Relaxed crystal structures

LiSrNiF6 (Cc), relaxed in r2SCAN+U:
{"group": "Cc", "cell": {"a": 5.146, "b": 8.753, "c": 10.411, "beta": 90.66}, "sites": [["Li", "4a", 0, 0.1722, 0], ["Sr", "4a", 0.0131, 0.4992, 0.2492], ["Ni", "4a", 0.0104, 0.1647, 0.4998], ["F", "4a", 0.1412, 0.0158, 0.5981], ["F", "4a", 0.1881, 0.3128, 0.6061], ["F", "4a", 0.2108, 0.3185, 0.1045], ["F", "4a", 0.3152, 0.1763, 0.3963], ["F", "4a", 0.3541, 0.195, 0.9014], ["F", "4a", 0.3819, 0.4969, 0.893]]}

SrNiF5 (C2/c), relaxed in r2SCAN+U:
{"group": "C2/c", "cell": {"a": 9.224, "b": 6.421, "c": 7.972, "beta": 115.83}, "sites": [["Sr", "4e", 0, 0.5506, 0.25], ["Ni", "4a", 0, 0, 0], ["F", "4e", 0, 0.9379, 0.25], ["F", "8f", -0.0122, 0.2832, 0.0247], ["F", "8f", 0.2137, 1.0175, 0.1095]]}

Li2NiF5 (C2/m), relaxed in r2SCAN+U:
{"group": "C2/m", "cell": {"a": 9.165, "b": 3.98, "c": 5.988, "beta": 129.96}, "sites": [["Ni", "2a", 0, 0, 0], ["F", "2b", 0, 0.5, 0], ["F", "4i", 0.2487, 0, 0.1639], ["F", "4i", 0.0562, 0, 0.3481], ["Li", "4i", 0.3032, 0.5, 0.2424]]}

Li2NiF5 (P2/m), relaxed in r2SCAN+U:
{"group": "P2/m", "cell": {"a": 6.357, "b": 3.853, "c": 6.872, "beta": 90.64}, "sites": [["Li", "2m", 0.1869, 0, 0.3557], ["Li", "2m", 0.395, 0, 0.8284], ["Ni", "1a", 0, 0, 0], ["Ni", "1h", 0.5, 0.5, 0.5], ["F", "1b", 0, 0.5, 0], ["F", "1g", 0.5, 0, 0.5], ["F", "2m", 0.0873, 0, 0.754], ["F", "2m", 0.287, 0, 0.0892], ["F", "2n", 0.2267, 0.5, 0.4228], ["F", "2n", 0.4223, 0.5, 0.7518]]}

Li2NiF5 (Immm), relaxed in r2SCAN+U:
{"group": "Immm", "cell": {"a": 7.189, "b": 6.184, "c": 3.951}, "sites": [["Ni", "2a", 0, 0, 0], ["F", "2c", 0.5, 0.5, 0], ["F", "4e", 0.2501, 0, 0], ["F", "4g", 0, 0.2927, 0], ["Li", "4f", 0.1955, 0.5, 0]]}

Li2NiF5 (P-1), relaxed in r2SCAN+U:
{"group": "P-1", "cell": {"a": 4.936, "b": 4.912, "c": 8.1, "alpha": 66.95, "beta": 67.11, "gamma": 87.47}, "sites": [["Ni", "2i", -0.0066, -0.0029, 0.2442], ["F", "1a", 0, 0, 0], ["F", "1b", 0, 0, 0.5], ["F", "2i", 0.344, 0.2306, 0.1104], ["F", "2i", 0.6496, 0.7543, 0.386], ["F", "2i", 0.1754, 0.6575, 0.3003], ["F", "2i", 0.8, 0.321, 0.2313], ["Li", "2i", 0.4844, 0.4729, 0.843], ["Li", "2i", 0.2198, 0.6471, 0.5362]]}

Li2NiF5 (Cm), relaxed in r2SCAN+U:
{"group": "Cm", "cell": {"a": 8.989, "b": 4.014, "c": 6.203, "beta": 133}, "sites": [["Li", "2a", 0, 0, 0], ["Li", "2a", 0.1946, 0, 0.6056], ["Ni", "2a", 0.3903, 0, 0.2174], ["F", "2a", 0.1332, 0, 0.8673], ["F", "2a", 0.2909, 0, 0.3888], ["F", "2a", 0.4634, 0, 0.0043], ["F", "2a", 0.6566, 0, 0.566], ["F", "2a", 0.9174, 0, 0.2244]]}

SrNiF5 (C2/m), relaxed in r2SCAN+U:
{"group": "C2/m", "cell": {"a": 8.624, "b": 4.054, "c": 5.411, "beta": 113.86}, "sites": [["Ni", "2a", 0, 0, 0], ["F", "2b", 0, 0.5, 0], ["Sr", "2d", 0, 0.5, 0.5], ["F", "4i", 0.1768, 0, 0.3242], ["F", "4i", 0.1278, 0, 0.8068]]}

LiSrNiF6 (Pmmm), relaxed in r2SCAN+U:
{"group": "Pmmm", "cell": {"a": 5.382, "b": 5.256, "c": 4.007}, "sites": [["Ni", "1a", 0, 0, 0], ["F", "1c", 0, 0, 0.5], ["Li", "1f", 0.5, 0.5, 0], ["F", "1h", 0.5, 0.5, 0.5], ["Sr", "1d", 0.5, 0, 0.5], ["F", "4y", 0.2506, 0.2268, 0]]}

Sr2NiF7 (C2/m), relaxed in r2SCAN+U:
{"group": "C2/m", "cell": {"a": 11.076, "b": 4.004, "c": 6.97, "beta": 96.64}, "sites": [["Ni", "2a", 0, 0, 0], ["F", "2b", 0, 0.5, 0], ["F", "4i", 0.0355, 0, 0.2579], ["F", "4i", 0.1631, 0, 0.9916], ["F", "4i", 0.2987, 0, 0.3863], ["Sr", "4i", 0.1958, 0.5, 0.2677]]}

Li3Ni2F10 (P2), relaxed in r2SCAN+U:
{"group": "P2", "cell": {"a": 7.164, "b": 3.753, "c": 6.023, "beta": 90.03}, "sites": [["Ni", "1a", 0, 0, 0], ["F", "1a", 0, 0.4995, 0], ["Ni", "1d", 0.5, 0.4931, 0.5], ["F", "1d", 0.5, -0.0065, 0.5], ["F", "2e", 0.2454, -0.0005, 0.9467], ["F", "2e", 0.0445, -0.0015, 0.2903], ["F", "2e", 0.2608, 0.4939, 0.5887], ["F", "2e", 0.439, 0.4942, 0.2117], ["Li", "2e", 0.3174, 0.4999, 0.9182], ["Li", "1b", 0, 0.3864, 0.5]]}
